Relaxed structures from a DFT study of interstitial F in amorphous In-Ga-Zn oxide (In:Ga:Zn = 1:3:2)

They can include metastable forms and reference structures, such as a clean host or a free molecule. Learned potentials proposed many of the starting structures, and made any amorphous part.

A periodic cell (FGa36In12O96Zn24, charge -1), relaxed in r2SCAN:
169
Lattice="12.777 0 0 0 12.777 0 0 0 12.777" pbc="T T T"
O 10.23 9.034 0.013
O 0.44 9.543 0.185
O 10.382 1.173 0.279
Ga 6.841 2.55 0.336
O 0.619 12.617 0.306
O 2.74 7.215 0.405
O 8.768 11.29 0.353
Ga 2.445 5.256 0.779
O 5.1 8.435 0.85
O 3.091 10.202 0.935
O 3.616 0.908 0.957
O 1.462 2.999 1.103
Zn 1.213 10.963 1.179
Ga 7.395 12.225 1.241
O 9.828 6.307 1.29
O 5.779 11.406 1.266
Zn 8.297 5.103 1.377
Zn 1.651 1.013 1.459
In 11.812 5.725 1.508
O 6.661 6.042 1.572
Ga 6.79 7.911 1.578
O 3.888 4.641 1.686
Zn 4.182 2.708 1.796
Ga 3.329 8.598 1.835
Zn 11.353 0.539 1.887
In 9.823 9.929 1.878
O 6.183 2.506 2.066
O 1.086 5.457 2.08
O 11.359 11.386 2.182
In 3.976 11.876 2.2
F 1.411 8.469 2.51
O 8.088 8.989 2.522
O 11.485 3.946 2.644
Ga 0.451 3.286 2.653
O 0.168 1.396 2.77
O 8.573 3.843 2.793
O 1.92 12.017 2.78
O 7.98 11.987 2.944
In 5.066 5.843 2.958
O 3.567 7.318 3.139
O 10.105 1.23 3.239
O 11.214 8.984 3.269
Ga 10.078 3.003 3.391
Ga 7.004 3.215 3.549
O 6.151 7.763 3.531
O 3.672 10.073 3.519
O 3.412 2.417 3.636
In 1.594 6.679 3.843
Ga 11.815 10.667 3.819
O 5.079 12.605 3.837
O 12.192 6.414 4.017
Ga 6.61 11.717 4.13
O 5.963 4.537 4.302
Zn 9.238 0.003 4.351
Zn 0.878 0.722 4.391
O 0.88 3.64 4.417
Ga 7.589 8.617 4.385
Zn 4.65 8.689 4.376
Ga 2.348 11.02 4.436
Ga 2.742 3.705 4.731
Ga 10.891 7.849 4.698
O 0.581 10.531 4.765
Zn 4.135 1.136 4.907
O 7.717 2.276 4.946
O 3.239 5.44 4.902
O 10.555 11.45 4.979
Ga 11.544 5.029 5.147
O 9.247 8.856 5.114
O 6.555 10.111 5.085
O 10.358 3.52 5.175
O 2.453 0.031 5.333
O 10.148 6.278 5.389
O 7.602 12.447 5.568
O 1.577 7.449 5.779
O 12.505 1.294 5.862
O 7.279 7.292 6.005
Zn 6.283 5.116 6.061
Ga 8.81 3.205 6.16
O 4.516 8.135 6.19
Zn 0.759 9.127 6.174
Ga 10.086 10.184 6.242
O 2.789 10.472 6.241
O 5.238 1.951 6.282
O 11.475 8.822 6.312
Ga 6.872 1.145 6.534
Ga 0.587 2.861 6.471
O 2.454 3.117 6.471
Ga 8.842 6.47 6.643
O 12.439 4.484 6.677
O 8.079 4.774 6.735
In 3.182 6.49 6.808
Ga 6.964 10.969 6.856
Ga 2.421 12.129 7.16
Ga 6.042 7.827 7.255
Ga 11.937 0.36 7.356
O 8.288 1.959 7.416
O 8.649 10.455 7.395
O 5.243 5.864 7.529
Ga 3.844 9.539 7.454
Zn 3.973 2.606 7.584
O 5.793 9.74 7.781
O 11.084 11.418 7.767
O 6.328 12.483 7.783
O 0.715 12.18 7.852
O 3.221 0.793 8.098
O 9.585 7.152 8.122
O 0.776 9.223 8.135
Zn 11.293 8.014 8.204
O 0.463 2.274 8.286
Zn 0.326 5.112 8.331
O 10.791 1.312 8.444
O 3.189 8.096 8.379
O 2.132 5.774 8.599
O 3.432 11.02 8.631
Ga 12.622 10.691 8.717
Zn 4.731 12.509 8.856
O 6.548 7.598 9.041
Ga 1.483 7.659 9.051
Zn 8.918 1.538 9.176
O 12.501 6.831 9.197
Zn 1.889 1.537 9.276
O 4.335 3.547 9.261
In 9.519 10.877 9.275
Ga 5.829 5.887 9.378
Ga 11.689 2.537 9.477
O 11.231 9.546 9.575
Zn 8.504 7.297 9.71
Zn 6.227 9.447 9.804
O 12.52 4.151 9.95
O 7.505 5.334 9.889
O 8.378 9.331 10.099
O 7.222 2.412 10.158
Zn 3.105 4.931 10.157
O 9.895 3.073 10.342
O 8.754 12.647 10.325
Ga 5.404 2.649 10.433
In 2.608 10.239 10.409
O 0.627 11.205 10.399
O 5.051 0.779 10.508
Ga 8.23 3.896 10.664
O 4.632 5.975 10.732
O 1.579 8.411 10.753
O 12.418 1.595 10.938
O 4.441 9.097 10.85
Zn 6.842 0.047 10.951
In 11.682 5.766 10.96
O 2.36 1.825 11.085
O 9.775 6.545 11.068
O 6.499 10.916 11.196
O 11.033 11.71 11.392
Ga 12.678 12.629 11.439
In 11.753 9.719 11.574
O 3.447 11.72 11.593
O 2.011 4.859 11.789
Ga 3.632 0.741 11.853
In 0.776 3.164 11.884
Zn 4.413 7.43 11.923
Zn 8.059 9.833 11.936
Ga 9.575 12.66 12.071
O 5.259 2.859 12.242
Zn 10.285 2.95 12.389
Ga 1.175 7.925 12.51
In 4.898 10.355 12.466
O 8.268 3.706 12.588
O 11.707 4.241 12.577
O 12.444 6.898 12.558
Ga 9.41 7.384 12.647
O 7.686 8.063 12.673
O 7.463 0.806 12.761

A periodic cell (FGa36In12O96Zn24, charge -1), relaxed in HSE06:
169
Lattice="12.777 0 0 0 12.777 0 0 0 12.777" pbc="T T T"
O 7.442 0.803 0
O 10.262 9.027 0.026
O 0.446 9.526 0.165
O 10.362 1.164 0.287
Ga 6.832 2.547 0.341
O 8.771 11.285 0.349
O 0.656 12.594 0.295
O 2.743 7.218 0.383
Ga 2.441 5.277 0.781
O 5.115 8.423 0.835
O 3.12 10.179 0.933
O 3.623 0.898 0.959
O 1.418 2.965 1.133
Zn 1.26 10.942 1.144
Ga 7.396 12.211 1.237
O 9.865 6.288 1.261
O 5.78 11.394 1.251
Zn 8.316 5.104 1.372
In 11.834 5.666 1.442
Zn 1.649 0.978 1.489
O 6.686 6.059 1.562
Ga 6.806 7.923 1.57
O 3.886 4.649 1.667
Zn 4.176 2.711 1.805
Ga 3.343 8.573 1.818
Zn 11.301 0.532 1.915
In 9.835 9.904 1.874
O 6.181 2.542 2.071
O 1.081 5.496 2.065
O 11.313 11.379 2.206
In 3.993 11.858 2.194
F 1.44 8.469 2.513
O 8.099 9 2.517
O 11.473 3.92 2.609
Ga 0.408 3.213 2.675
O 0.145 1.336 2.796
O 8.563 3.871 2.814
O 1.955 12.001 2.756
In 5.087 5.846 2.903
O 7.961 12.003 2.944
O 3.582 7.293 3.122
O 10.079 1.256 3.262
O 11.212 8.975 3.283
Ga 10.061 3.026 3.407
O 6.161 7.777 3.517
O 3.678 10.071 3.524
O 3.411 2.444 3.645
Ga 6.991 3.247 3.557
In 1.593 6.682 3.846
Ga 11.8 10.656 3.828
O 5.069 12.598 3.83
O 12.218 6.404 4.085
Ga 6.606 11.735 4.135
O 5.948 4.58 4.289
Zn 9.237 12.768 4.35
Zn 0.831 0.696 4.438
O 0.848 3.601 4.418
Ga 7.587 8.632 4.373
Zn 4.64 8.665 4.362
Ga 2.353 11.023 4.422
Ga 2.7 3.704 4.739
Ga 10.912 7.833 4.706
O 0.577 10.567 4.753
Zn 4.123 1.138 4.889
O 3.161 5.44 4.931
O 7.692 2.32 4.96
O 10.54 11.432 4.986
O 9.242 8.824 5.115
O 6.581 10.131 5.086
O 10.351 3.539 5.185
Ga 11.548 5.032 5.188
O 2.44 0.029 5.325
O 10.154 6.279 5.403
O 7.594 12.47 5.565
O 1.607 7.502 5.754
O 12.476 1.292 5.897
Zn 6.304 5.184 6.039
O 7.27 7.293 6.008
Ga 8.796 3.228 6.167
O 4.52 8.146 6.188
Zn 0.758 9.154 6.168
Ga 10.064 10.157 6.224
O 2.788 10.485 6.237
O 5.228 1.928 6.28
O 11.47 8.834 6.305
Ga 6.87 1.158 6.538
Ga 0.573 2.843 6.5
O 2.43 3.09 6.469
Ga 8.846 6.495 6.643
O 12.444 4.468 6.699
O 8.082 4.8 6.737
In 3.174 6.517 6.802
Ga 6.97 10.981 6.853
Ga 2.413 12.131 7.15
Ga 6.038 7.841 7.255
Ga 11.934 0.368 7.4
O 8.285 1.973 7.413
Ga 3.844 9.551 7.44
O 8.655 10.472 7.388
O 5.239 5.886 7.529
Zn 3.965 2.595 7.57
O 5.794 9.747 7.77
O 11.085 11.436 7.806
O 0.714 12.172 7.844
O 6.334 12.485 7.782
O 3.218 0.78 8.093
O 9.589 7.186 8.111
O 0.744 9.219 8.133
Zn 11.307 8.033 8.216
O 0.456 2.244 8.309
Zn 0.341 5.119 8.339
O 3.177 8.115 8.357
O 10.786 1.327 8.469
O 2.14 5.795 8.592
O 3.434 11.017 8.627
Ga 12.622 10.699 8.729
Zn 4.733 12.512 8.849
O 6.563 7.61 9.032
Ga 1.483 7.671 9.042
Zn 8.912 1.546 9.179
O 12.508 6.833 9.196
Zn 1.898 1.516 9.283
O 4.307 3.507 9.268
In 9.523 10.881 9.264
Ga 5.844 5.907 9.366
Ga 11.689 2.537 9.5
O 11.235 9.561 9.598
Zn 8.519 7.31 9.704
Zn 6.23 9.456 9.793
O 12.513 4.153 9.94
O 7.504 5.335 9.895
O 8.388 9.352 10.093
O 7.21 2.415 10.154
Zn 3.115 4.927 10.152
O 9.881 3.083 10.349
O 8.766 12.637 10.333
Ga 5.393 2.632 10.435
In 2.621 10.244 10.397
O 0.644 11.222 10.392
O 5.047 0.765 10.52
Ga 8.212 3.893 10.671
O 4.641 5.976 10.709
O 1.607 8.419 10.738
O 4.448 9.103 10.844
In 11.68 5.76 10.936
Zn 6.847 0.042 10.972
O 12.41 1.605 10.969
O 2.341 1.788 11.1
O 9.796 6.559 11.059
O 6.497 10.909 11.199
O 11.059 11.719 11.408
Ga 12.699 12.635 11.445
In 11.753 9.741 11.583
O 3.45 11.701 11.6
O 2.029 4.821 11.803
Ga 3.625 0.72 11.864
In 0.789 3.148 11.908
Zn 4.417 7.432 11.899
Zn 8.059 9.836 11.929
Ga 9.589 12.644 12.071
O 5.265 2.861 12.236
Zn 10.28 2.932 12.373
O 11.714 4.223 12.546
O 12.47 6.866 12.52
Ga 1.179 7.917 12.479
In 4.902 10.345 12.459
O 8.257 3.7 12.589
Ga 9.438 7.386 12.641
O 7.721 8.071 12.681
